Relaxed structures: W3Mn on amorphous HfO2

The learned potential PET-MAD made the oxide and the electrode by melting and quenching. DFT then relaxed the atoms toward forces of 0.1 eV/Å.

A periodic stack of oxide and electrode (Hf42Mn21O84W61), relaxed in r2SCAN:
208
Lattice="10.5 0 0 0 10.5 0 0 0 26.7185" pbc="T T T"
O 8.814 3.368 0.127
Hf 3.888 5.987 0.147
Hf 5.348 0.452 0.399
O 1.216 2.469 0.91
O 6.879 9.511 0.974
Hf 6.831 7.346 1.065
O 0.063 8.016 1.31
O 3.311 4.552 1.609
O 0.509 4.961 1.608
O 5.48 5.945 1.563
O 8.972 1.125 1.661
O 3.098 7.167 1.724
O 4.494 9.792 1.928
O 1.709 10.134 1.946
Hf 10.228 9.945 2.035
O 5.867 1.446 2.192
O 8.435 6.752 2.346
Hf 1.827 3.534 2.541
Hf 10.395 6.493 2.706
Hf 2.979 8.927 2.907
O 6.367 7.929 3.012
Hf 4.158 5.806 3.099
Hf 6.549 9.946 3.054
O 8.659 9.238 3.286
Hf 8.974 2.205 3.434
O 2.783 2.034 3.569
Hf 4.788 2.082 3.722
O 0.169 3.345 3.743
O 1.111 7.789 3.707
O 10.35 0.567 3.813
O 5.127 4.137 3.856
O 2.405 5.019 3.982
O 7.622 0.945 4.214
O 4.041 7.503 4.226
O 7.867 3.701 4.34
Hf 7.927 7.404 4.344
O 5.032 0.168 4.364
O 9.467 5.886 4.494
O 2.25 9.883 4.746
Hf 1.343 1.221 5.19
O 7.026 9.195 5.235
Hf 8.925 10.249 5.343
O 6.453 6.361 5.38
O 9.509 8.287 5.536
O 9.73 2.095 5.609
Hf 6.265 4.241 5.638
O 5.589 2.304 5.653
Hf 9.445 4.128 5.695
Hf 1.084 8.418 5.669
Hf 2.416 4.717 5.991
O 2.332 2.704 6.122
Hf 5.917 0.315 6.211
O 2.513 7.019 6.207
Hf 4.65 7.299 6.19
O 4.436 5.084 6.345
O 0.316 10.295 6.348
O 0.543 4.96 6.594
O 4.669 9.275 6.649
O 7.842 0.456 6.969
O 7.85 4.181 6.967
Mn 2.417 2.228 8.078
Mn 2.246 7.416 8.124
W 3.598 9.915 8.289
W 1.071 10.291 8.284
W 3.864 4.932 8.419
W 8.492 1.34 8.649
W 0.998 4.825 8.611
W 10.419 7.585 8.984
W 7.767 3.847 9.095
W 4.501 1.781 9.193
W 4.625 7.463 9.279
W 0.348 2.479 9.52
Mn 7.51 6.29 9.534
W 7.629 9.207 9.668
Mn 9.634 5.199 9.913
W 2.348 6.143 10.334
W 9.927 10.436 10.338
W 1.934 8.812 10.411
Mn 2.351 0.765 10.452
W 2.841 3.341 10.489
W 5.256 5.24 10.454
W 6.803 1.087 10.593
W 4.815 9.824 10.674
W 6.737 7.491 11.282
W 8.888 2.531 11.36
W 9.68 7.499 11.429
W 5.436 3.054 11.744
W 0.646 4.567 11.752
W 4.101 7.449 11.907
W 8.033 4.99 11.959
W 1.012 1.731 12.295
Mn 0.588 9.694 12.335
W 7.849 9.829 12.304
Mn 3.304 2.064 12.721
W 3.184 5 12.787
W 3.16 9.944 12.794
W 1.564 7.387 12.933
W 5.433 0.647 13.238
W 5.684 5.561 13.41
Mn 5.633 8.594 13.434
W 7.211 2.556 13.589
W 7.771 7.392 13.7
W 9.816 3.273 13.825
W 10.077 6.004 13.823
W 9.553 0.564 13.984
Mn 9.801 8.627 14.033
Mn 4.625 3.156 14.309
Mn 3.597 7.519 14.37
W 1.879 3.564 14.47
W 7.917 4.971 14.924
W 1.501 9.803 14.856
W 3.182 1.24 15.207
W 7.384 9.713 15.186
Mn 4.39 9.548 15.297
Mn 1.833 5.91 15.473
W 4.014 5.295 15.611
Mn 0.768 7.712 15.611
W 5.811 1.379 15.808
Mn 6.162 3.896 15.884
W 6.037 7.21 15.864
W 0.578 1.753 15.957
W 8.417 2.058 16.016
Mn 8.878 7.223 16.038
W 10.169 4.635 16.216
W 9.636 9.697 16.633
W 3.237 7.792 16.857
Mn 3.978 3.101 16.981
Mn 1.875 4.041 17.115
Mn 5.389 9.332 17.204
W 2.02 10.035 17.421
Mn 7.204 0.21 17.553
W 7.655 5.727 17.572
W 0.271 6.864 17.611
Mn 5.309 5.1 17.761
W 4.398 0.981 17.971
W 6.886 2.861 18.048
W 1.671 1.896 18.248
W 7.615 8.469 18.171
W 3.027 5.646 18.348
W 9.516 1.133 18.38
W 9.494 3.685 18.401
W 5.314 7.197 18.733
O 5.588 1.745 19.597
Hf 4.524 3.484 19.791
O 10.439 4.721 19.98
O 8.763 0.681 20.241
O 7.255 8.739 20.185
O 2.988 5.04 20.388
Hf 6.814 0.329 20.581
Hf 1.538 3.472 20.668
O 5.111 7.138 20.692
Hf 0.007 0.328 21.108
O 3.301 2.476 21.19
O 1.924 10.07 21.259
O 5.393 4.395 21.49
Hf 9.655 5.507 21.615
O 7.743 6.021 21.551
O 10.086 8.923 21.769
O 0.912 1.956 21.931
O 7.076 1.86 21.988
Hf 4.093 5.923 22.041
Hf 6.746 7.749 21.951
O 8.929 3.727 22.092
O 5.062 0.391 22.153
Hf 3.167 0.783 22.369
O 0.872 4.345 22.48
O 2.302 6.723 22.467
Hf 1.447 8.502 22.519
O 7.278 9.757 22.52
Hf 6.951 3.768 22.551
O 9.624 0.68 22.964
O 10.364 6.64 23.204
O 5.081 7.34 23.244
O 3.114 9.355 23.304
Hf 10.07 2.632 23.424
O 3.457 4.673 23.561
O 7.904 7.593 23.621
Hf 9.087 9.262 23.748
Hf 6.592 0.847 23.784
O 5.613 2.771 24.013
Hf 1.519 5.515 24.085
O 2.681 1.581 24.236
O 7.347 4.946 24.152
O 0.644 9.097 24.217
O 8.134 2.458 24.388
O 10.07 4.428 24.604
Hf 4.165 8.536 24.811
Hf 3.835 3.183 24.941
Hf 8.879 6.311 24.889
O 8.052 10.462 24.99
O 5.284 10.233 25.09
O 2.717 7.003 25.32
O 0.17 2.024 25.36
O 9.309 8.165 25.57
O 2.173 4.24 25.678
Hf 7.034 3.865 25.818
O 0.369 6.208 25.883
O 2.58 9.531 26.038
O 5.042 4.402 26.084
Hf 0.806 8.244 26.141
Hf 1.85 0.919 26.235
Hf 8.837 1.306 26.306
O 5.19 7.508 26.305
O 6.731 1.797 26.392
Hf 0.249 4.011 26.534
O 7.699 5.856 26.495
O 3.739 1.682 26.599
O 10.487 10.343 26.684

A periodic stack of oxide and electrode (Hf42Mn21O84W61), relaxed in r2SCAN:
208
Lattice="10.5 0 0 0 10.5 0 0 0 25.8859" pbc="T T T"
Hf 5.119 3.062 0.105
Hf 7.369 0.033 0.259
O 9.065 8.072 0.327
O 4.291 1.193 0.431
O 6.899 1.983 0.528
O 0.722 5.54 0.721
Hf 2.221 7.262 0.884
O 3.5 8.935 0.927
O 9.037 10.46 1.423
O 9.262 2.989 1.502
O 3.537 3.425 1.457
O 2.057 0.744 1.654
O 3.931 6.537 1.748
O 6.658 6.794 1.698
Hf 5.235 8.333 1.708
Hf 0.08 1.35 1.783
O 5.832 3.991 1.828
O 6.277 10.134 1.93
Hf 3.683 1.607 2.437
Hf 10.204 4.635 2.392
O 1.145 7.854 2.395
Hf 9.708 8.636 2.443
Hf 7.351 2.802 2.46
O 9.353 6.538 2.613
Hf 4.093 4.839 2.84
O 0.811 2.957 2.946
O 8.157 4.46 3.265
O 2.055 5.291 3.255
O 0.081 0.064 3.409
O 5.605 1.632 3.385
O 7.945 8.57 3.418
Hf 7.486 6.394 3.561
O 5.267 8.627 3.734
O 8.157 1.429 3.792
Hf 6.765 10.297 3.906
O 3.197 0.397 4
O 3.427 3.047 4.07
O 5.564 5.465 4.131
O 10.466 8.365 4.449
Hf 1.251 6.737 4.534
O 10.482 4.88 4.613
Hf 1.58 3.56 4.818
Hf 1.506 10.065 4.848
O 2.584 8.22 4.921
O 0.979 1.665 5.275
Hf 9.449 1.152 5.415
O 8.273 6.632 5.385
O 5.577 0.006 5.55
Hf 4.239 1.536 5.543
Hf 4.396 8.791 5.638
O 8.07 10.037 5.624
O 2.488 5.321 5.769
O 9.097 2.965 6.17
O 5.023 3.249 6.182
O 5.583 7.312 6.168
Hf 9.162 8.317 6.167
Hf 5.446 5.246 6.289
O 0.163 6.796 6.342
O 0.086 10.012 6.361
O 3.116 10.419 6.377
Hf 9.273 5.013 6.463
O 7.273 4.793 6.858
W 2.427 5.239 7.738
W 7.527 10.405 7.727
W 8.966 2.212 8.107
Mn 5.553 7.468 8.079
W 4.436 3.084 8.173
W 0.511 7.282 8.343
W 10.067 10.247 8.352
W 3.677 10.382 8.357
Mn 2.14 2.484 8.642
W 0.325 4.156 8.809
Mn 4.554 5.624 8.761
W 3.28 7.865 8.771
W 7.029 4.597 8.873
W 7.992 8.208 8.987
W 6.311 1.675 9.361
W 9.162 6.035 9.842
W 5.633 9.273 9.799
W 1.627 9.782 9.909
Mn 8.511 3.185 10.209
Mn 10.009 8.55 10.341
W 3.766 1.424 10.401
W 0.509 1.688 10.356
W 8.234 0.367 10.536
W 2.72 4.012 10.526
Mn 5.156 4.112 10.531
W 1.419 6.527 10.547
Mn 6.346 6.462 10.493
W 3.986 6.627 11.021
Mn 3.562 9.232 11.191
W 0.039 4.365 11.412
W 6.469 2.509 11.915
W 7.764 4.97 11.861
W 7.624 8.577 11.955
W 5.549 0.026 12.094
W 10.192 10.001 12.271
W 9.907 6.974 12.415
W 2.277 0.458 12.493
W 9.086 2.336 12.453
Mn 5.234 7.974 12.595
W 3.828 2.685 12.749
Mn 2.034 5.426 12.801
W 5.11 5.027 12.907
W 1.982 8.097 12.865
W 1.142 2.728 13.205
W 7.762 0.458 13.64
W 9.813 4.787 13.864
W 7.232 6.692 13.868
Mn 3.821 9.768 13.955
Mn 5.23 1.196 14.187
Mn 0.016 0.771 14.331
W 7.037 3.675 14.282
W 4.021 6.883 14.395
W 9.279 8.58 14.46
Mn 2.555 4.245 14.573
Mn 1.205 9.569 14.699
W 6.101 9.147 14.81
Mn 2.524 1.422 15.054
W 1.027 6.655 15.055
W 9.103 2.428 15.242
W 4.611 3.241 15.451
W 5.906 5.67 15.945
Mn 6.75 1.454 15.953
W 2.942 8.648 16.045
W 0.735 3.637 16.079
W 8.991 5.677 16.094
W 8.763 10.362 16.233
W 4.254 0.385 16.643
Mn 0.941 0.58 16.607
W 2.98 5.556 16.569
W 7.681 7.809 16.666
W 0.132 8.39 16.951
W 2.764 2.741 17.292
Mn 6.281 9.885 17.3
W 5.08 7.771 17.424
W 8.348 3.397 17.527
W 5.851 2.603 17.766
Mn 4.766 4.691 17.862
W 0.421 5.454 18.038
Mn 1.767 9.938 18.061
W 2.262 7.193 18.334
W 7.021 5.378 18.364
W 9.117 7.048 18.693
O 7.464 10.204 18.83
O 9.35 2.724 19.168
O 2.548 2.638 19.322
O 5.216 7.521 19.419
Hf 3.739 0.962 19.672
O 5.677 1.926 19.723
Hf 7.869 1.385 19.758
O 1.685 0.164 19.912
Hf 0.705 2.064 19.86
O 5.476 4.787 19.857
O 0.423 4.482 20.022
Hf 6.081 9.277 20.044
O 7.738 6.252 20.194
O 2.984 6.425 20.167
Hf 8.89 4.443 20.355
O 9.682 0.68 20.598
O 9.929 7.493 20.658
O 4.403 9.918 20.684
Hf 1.178 6.221 20.982
Hf 4.859 6.399 21.005
Hf 0.194 9.46 21.12
O 7.635 3.055 21.208
O 7.001 0.291 21.333
Hf 5.474 3.271 21.336
O 3.848 2.124 21.591
O 1.718 8.146 21.627
O 6.305 8.04 21.792
O 0.97 2.299 21.87
Hf 8.237 7.211 21.996
O 4.05 4.604 22.098
O 9.036 5.283 22.294
O 9.037 9.059 22.321
O 6.325 5.416 22.537
O 1.587 5.128 22.62
O 4.083 7.218 22.811
Hf 2.576 3.159 22.875
Hf 7.474 1.065 23.046
O 0.685 10.004 23.136
O 6.234 2.678 23.268
O 8.902 2.523 23.525
Hf 2.254 8.073 23.546
Hf 7.752 4.208 23.569
O 0.181 7.184 23.624
Hf 0.225 1.526 23.84
Hf 5.543 8.635 23.841
O 2.391 1.433 24.032
Hf 4.602 5.466 23.954
O 7.825 7.692 23.96
O 6.261 0.025 24.167
O 3.679 9.389 24.173
O 0.828 3.425 24.331
Hf 9.761 8.832 24.385
O 8.8 0.178 24.482
O 3.789 3.75 24.575
Hf 0.497 5.34 24.581
O 2.54 6.397 24.815
O 8.869 5.287 24.986
O 5.444 6.945 24.975
O 6.307 4.642 25.068
O 1.328 8.767 25.39
Hf 2.591 0.146 25.608
O 0.531 0.899 25.702
Hf 7.467 6.726 25.731
O 6.414 8.763 25.845

A periodic stack of oxide and electrode (Hf42Mn21O84W61), relaxed in r2SCAN:
208
Lattice="10.5 0 0 0 10.5 0 0 0 26.131" pbc="T T T"
Hf 8.892 6.464 0.042
Hf 1.466 4.673 0.071
O 0.854 10.464 0.298
O 6.042 0.507 0.355
Hf 6.861 9.084 0.631
O 10.446 7.436 0.676
O 10.098 4.638 0.768
O 3.4 1.391 0.95
O 2.323 6.388 1.025
O 8.068 2.244 1.187
O 7.653 5.302 1.163
O 4.904 6.217 1.248
Hf 9.681 0.663 1.263
Hf 1.412 8.545 1.261
O 3.403 9.197 1.307
O 5.314 2.869 1.665
O 8.044 7.729 1.697
O 2.864 3.927 1.777
Hf 8.821 3.957 2.213
O 7.889 10.319 2.234
O 5.709 8.563 2.3
Hf 6.537 1.443 2.404
Hf 6.491 6.52 2.524
O 0.019 9.652 2.535
O 10.304 1.9 2.679
Hf 3.222 5.745 2.79
Hf 3.428 2.104 2.885
O 2.498 0.24 3.327
O 4.952 0.625 3.281
O 2.47 7.767 3.299
Hf 4.037 9.298 3.271
Hf 8.767 8.816 3.495
O 9.984 4.788 3.568
O 7.416 4.937 3.556
O 7.424 2.355 3.927
O 4.913 6.157 3.896
O 10.086 7.443 4.145
Hf 0.672 0.581 4.197
O 7.441 7.497 4.239
O 4.559 3.16 4.271
O 2.026 5.31 4.326
O 2.025 2.5 4.414
O 9.197 10.347 4.722
Hf 6.33 3.919 5.01
Hf 0.428 3.857 5.149
Hf 8.779 5.982 5.072
Hf 1.397 7.262 5.17
O 4.631 8.832 5.191
O 1.261 9.426 5.498
O 10.419 1.883 5.557
O 8.903 3.914 5.673
Hf 8.41 1.634 5.84
O 6.964 10.475 5.914
Hf 3.358 3.157 6.05
O 6.889 5.712 5.961
Hf 5.11 6.914 5.96
O 0.163 5.886 6.126
O 4.699 4.673 6.288
O 3.084 6.81 6.363
O 6.744 2.693 6.477
O 4.048 1.361 6.639
Hf 5.178 10.149 6.715
O 1.58 3.729 6.816
W 8.288 9.4 7.042
W 0.396 9.302 7.283
W 10.085 6.96 7.844
W 7.452 6.079 7.951
W 3.316 6.802 8.347
W 5.012 4.556 8.362
W 7.223 3.043 8.48
Mn 5.375 8.046 8.511
W 9.002 0.6 8.714
W 4.171 1.94 8.672
W 1.582 3.558 8.865
Mn 1.061 0.28 9.145
Mn 1.895 8.482 9.11
W 7.745 8.317 9.227
W 3.977 9.66 9.497
W 6.381 0.739 9.606
W 9.015 5.361 9.929
Mn 2.228 1.874 10.25
W 1.262 6.211 10.19
W 6.095 6.218 10.249
W 10.202 8.337 10.323
W 3.361 4.6 10.374
W 8.355 2.647 10.834
W 5.775 3.413 10.782
Mn 10.49 0.965 10.863
Mn 5.943 9.064 11.091
W 3.759 7.395 11.173
W 8.326 10.199 11.157
W 1.944 9.748 11.304
W 4.292 1.229 11.438
W 0.484 3.561 11.398
Mn 8.143 7.65 11.652
W 7.666 5.207 12.17
Mn 6.609 0.938 12.344
W 10.31 6.194 12.456
W 4.816 5.324 12.644
Mn 2.291 5.57 12.615
Mn 1.909 7.776 12.774
W 1.547 1.249 12.935
W 3.316 3.158 12.864
W 10.271 9.195 12.872
W 4.166 9.538 12.855
W 6.139 7.535 13.03
W 9.261 1.597 13.106
W 6.193 3.071 13.373
W 7.74 9.521 13.795
Mn 8.703 3.793 13.917
Mn 8.649 7.117 13.953
W 0.691 3.924 14.075
W 4.353 1.237 14.476
W 3.948 7.245 14.519
Mn 6.548 5.496 14.554
W 2.079 9.68 14.68
Mn 10.199 0.329 14.833
W 7.326 1.297 15.034
W 1.312 6.548 14.997
Mn 5.542 9.665 15.048
W 3.384 4.602 15.054
W 1.911 1.909 15.473
W 9.236 5.504 15.593
W 9.915 8.421 15.654
W 6.976 7.733 15.831
W 7.131 3.679 16.077
W 9.77 2.395 16.162
Mn 8.51 10.23 16.57
W 5.4 5.75 16.702
Mn 3.182 0.37 16.883
W 1.196 4.323 16.856
W 2.02 8.324 16.912
W 5.476 1.099 17.091
Mn 2.933 6.063 17.115
W 4.676 8.62 17.09
W 3.896 3.407 17.417
W 0.456 10.34 17.393
Mn 8.498 7.967 17.718
W 7.933 1.714 17.844
W 0.082 6.641 17.806
W 9.149 4.29 18.03
Mn 7.433 6.131 18.066
W 1.758 2.09 18.16
Mn 6.253 3.482 18.243
W 6.725 9.622 18.277
O 4.76 4.315 19.268
O 0.702 10.346 19.428
Hf 4.439 6.42 19.598
O 6.694 6.236 19.782
O 0.465 6.523 19.751
Hf 1.132 4.613 19.915
O 9.548 4.13 19.977
O 3.075 8.22 20.026
O 1.401 2.535 20.064
O 6.743 2.695 20.119
Hf 0.973 8.413 20.283
O 6.596 9.831 20.313
Hf 4.433 9.653 20.415
Hf 7.63 4.563 20.592
Hf 7.702 7.954 20.721
O 3.659 1.074 20.769
O 3.013 5.357 20.797
Hf 4.647 3.177 20.963
O 9.54 8.507 21.097
Hf 0.676 0.967 21.165
O 9.266 1.054 21.201
O 5.272 7.667 21.169
Hf 7.452 1.567 21.761
O 5.83 4.638 21.846
O 8.317 6.096 21.821
O 1.637 9.726 21.808
O 0.762 4.639 22.001
O 1.213 7.148 22.222
O 5.507 1.836 22.284
O 7.982 3.354 22.467
O 3.444 3.411 22.586
O 4.481 9.775 22.56
O 7.259 8.552 22.721
Hf 2.554 5.25 22.844
Hf 3.58 1.167 22.875
O 1.504 1.735 22.87
Hf 10.046 6.006 22.914
Hf 5.318 8.002 23.13
O 3.433 7.099 23.521
O 7.657 0.638 23.611
Hf 1.424 8.632 23.608
Hf 6.845 4.732 23.678
O 10.458 10.158 23.776
Hf 8.654 9.26 24.017
O 10.046 7.715 24.065
O 5.733 6.282 24.265
O 2.583 10.448 24.329
O 1.062 5.425 24.391
O 8.656 5.374 24.397
O 4.42 1.592 24.725
Hf 0.879 1.267 24.754
O 6.353 3.351 25.055
O 3.525 4.873 25.231
Hf 7.528 1.674 25.321
O 7.717 7.916 25.319
O 9.6 1.893 25.415
O 5.125 8.688 25.366
O 2.262 8.214 25.455
O 1.931 2.844 25.557
Hf 3.904 6.849 25.693
O 8.409 10.217 25.885
Hf 3.919 10.365 25.866
Hf 4.212 3.063 26.071

A periodic stack of oxide and electrode (Hf42Mn21O84W61), relaxed in r2SCAN:
208
Lattice="10.5 0 0 0 10.5 0 0 0 25.9899" pbc="T T T"
O 4.98 0.489 0.104
O 0.275 4.692 0.2
Hf 8.148 7.49 0.283
O 10.244 0.981 0.371
Hf 4.208 7.308 0.531
Hf 3.942 2.263 0.585
O 8.968 3.192 0.867
O 7.486 0.424 1.043
O 2.345 1.071 0.957
O 6.088 8 1.046
O 2.397 6.484 1.092
O 7.591 5.555 1.179
O 9.925 6.874 1.245
O 6.027 3.035 1.308
O 5.045 5.593 1.294
O 1.072 9.519 1.516
O 3.8 9.041 1.619
Hf 5.663 9.925 1.702
Hf 9.609 9.984 1.825
Hf 9.516 4.921 1.971
Hf 7.725 2.202 2.117
O 3.516 3.558 2.203
O 8.17 8.622 2.257
O 4.251 1.106 2.587
Hf 2.481 10.466 2.7
Hf 2.741 5.372 2.799
O 0.768 4.388 3.033
Hf 6.353 5.894 2.969
O 9.135 0.958 3.084
O 8.477 3.674 3.303
O 4.33 6.627 3.266
O 8.444 6.159 3.405
O 5.628 9.774 3.737
Hf 4.64 2.764 3.828
O 10.28 9.195 3.795
O 1.353 1.248 3.95
O 6.569 1.844 3.896
O 5.99 4.347 4.182
Hf 8.414 8 4.186
O 2.771 9.108 4.24
O 1.976 6.446 4.354
O 6.497 7.39 4.357
Hf 1.029 3.161 4.617
O 3.023 4.026 4.613
Hf 4.591 8.186 4.596
Hf 9.852 0.416 5.02
Hf 1.153 8.109 5.127
Hf 7.762 3.458 5.207
O 8.061 9.955 5.21
O 9.685 2.451 5.311
Hf 6.173 0.361 5.493
O 9.805 7.329 5.485
O 4.407 1.786 5.598
O 4.341 6.685 5.983
O 0.779 4.543 6.118
O 0.773 9.885 6.149
O 8.438 4.978 6.258
Hf 2.773 5.417 6.287
O 5.128 9.296 6.253
O 7.119 1.938 6.402
O 1.559 7.014 6.861
Hf 10.075 6.008 7.027
W 3.615 2.349 7.529
W 5.42 6.567 7.638
Mn 5.875 8.918 7.918
W 1.34 3.527 8.02
W 7.395 4.954 8.1
W 0.438 10.143 8.068
W 6.369 2.502 8.196
W 8.298 9.793 8.381
W 9.452 2.074 8.462
Mn 7.887 7.34 8.665
W 4.454 4.509 8.832
W 3.577 0.245 9.077
Mn 1.463 1.342 9.229
W 2.058 6.25 9.259
Mn 5.907 10.424 9.373
W 10.081 7.894 9.494
W 9.821 4.935 9.636
Mn 7.653 1.369 9.812
W 4.477 7.797 9.769
Mn 6.368 6.327 10.233
W 1.886 8.995 10.318
W 2.078 3.769 10.456
W 7.163 3.829 10.505
W 9.823 0.157 10.608
W 4.491 2.222 10.6
Mn 10.121 2.657 10.562
W 7.418 8.912 10.655
Mn 8.472 6.564 11.081
W 4.502 5.237 11.374
W 4.27 9.806 11.54
W 2.026 1.24 11.648
W 0.863 5.982 11.592
W 6.38 0.84 11.886
Mn 9.036 4.681 12.1
W 10.442 8.601 12.132
W 2.999 7.296 12.347
W 8.486 2.238 12.474
W 5.829 7.684 12.489
Mn 6.787 5.481 12.66
Mn 0.041 0.708 12.87
W 3.068 3.606 12.944
W 5.769 3.337 13.014
W 0.416 3.258 13.087
W 8.235 10.002 13.22
W 8.656 7.287 13.432
W 2.295 9.63 13.523
W 4.197 1.208 13.551
Mn 10.246 5.364 13.97
Mn 4.635 5.466 14.047
Mn 0.982 7.314 13.967
W 5.456 9.566 14.357
W 6.939 1.475 14.608
W 8.103 4.301 14.559
W 1.732 1.716 14.752
Mn 9.386 1.607 14.927
W 1.981 5.168 14.893
W 3.808 7.544 14.877
W 10.496 9.617 14.944
W 6.63 6.609 15.229
W 4.189 3.14 15.513
W 7.973 9.116 15.787
W 10.227 3.732 16.015
W 9.615 6.63 15.972
Mn 1.542 7.666 16.146
W 3.064 10.055 16.068
Mn 6.038 4.516 16.23
Mn 7.391 2.849 16.522
W 5.63 0.755 16.811
W 3.779 5.757 16.829
W 5.548 8.516 16.92
W 8.625 0.782 17.076
W 0.805 1.131 17.055
W 2.162 3.571 17.11
W 0.107 8.892 17.498
W 8.176 4.846 17.633
Mn 3.147 1.517 17.683
W 1.059 5.908 17.778
W 3.174 8.11 17.901
Mn 4.944 2.688 18.019
W 8.125 7.579 17.985
W 5.92 6.285 18.155
Mn 6.853 9.985 18.317
O 9.703 1.66 18.572
O 8.208 4.118 19.528
O 0.526 9.139 19.547
Hf 7.695 2.091 19.627
O 0.454 5.291 19.615
Hf 0.516 0.624 19.815
O 5.678 2.707 19.858
O 3.592 8.471 19.913
O 8.589 7.862 20.103
O 6.373 10.346 20.118
O 5.593 6.067 20.153
Hf 0.141 7.255 20.181
Hf 3.589 6.421 20.341
O 2.704 1.071 20.516
Hf 7.631 5.88 20.543
O 8.92 0.349 20.568
O 2.732 4.583 20.596
Hf 3.867 2.88 20.759
Hf 4.386 10.108 20.75
O 0.062 2.539 20.997
Hf 7.675 9.301 21.382
Hf 0.711 4.316 21.454
O 1.701 7.066 21.475
O 9.63 5.813 21.633
O 7.725 2.188 21.742
O 0.642 0.123 21.86
O 4.472 1.252 22.223
O 7.188 4.756 22.16
O 7.409 7.334 22.249
O 4.188 6.864 22.332
O 5.687 9.266 22.265
O 4.718 3.867 22.395
O 3.146 9.571 22.403
Hf 9.52 1.321 22.45
O 2.262 3.116 22.54
Hf 2.238 1.021 22.671
O 8.592 10.047 23.018
Hf 6.412 2.971 23.062
Hf 2.553 7.776 23.181
O 10.164 3.991 23.442
Hf 8.643 5.42 23.464
Hf 5.817 7.387 23.54
O 6.41 1.131 24.015
O 0.703 1.309 24.039
Hf 3.345 4.289 23.989
Hf 4.893 10.341 24.032
O 2.029 5.916 24.089
O 8.824 1.835 24.312
O 3.013 0.494 24.494
O 7.508 3.956 24.477
O 4.179 8.318 24.631
O 9.54 6.784 24.669
O 6.623 9.067 24.66
O 4.691 5.817 24.798
O 7.095 6.405 24.802
O 1.449 8.472 24.825
Hf 7.963 0.124 24.949
O 4.924 3.237 24.929
Hf 10.374 2.848 25.326
O 2.418 3.23 25.39
Hf 1.343 10.437 25.612
Hf 0.77 6.589 25.698
Hf 6.17 4.662 25.855
O 9.171 9.2 25.867
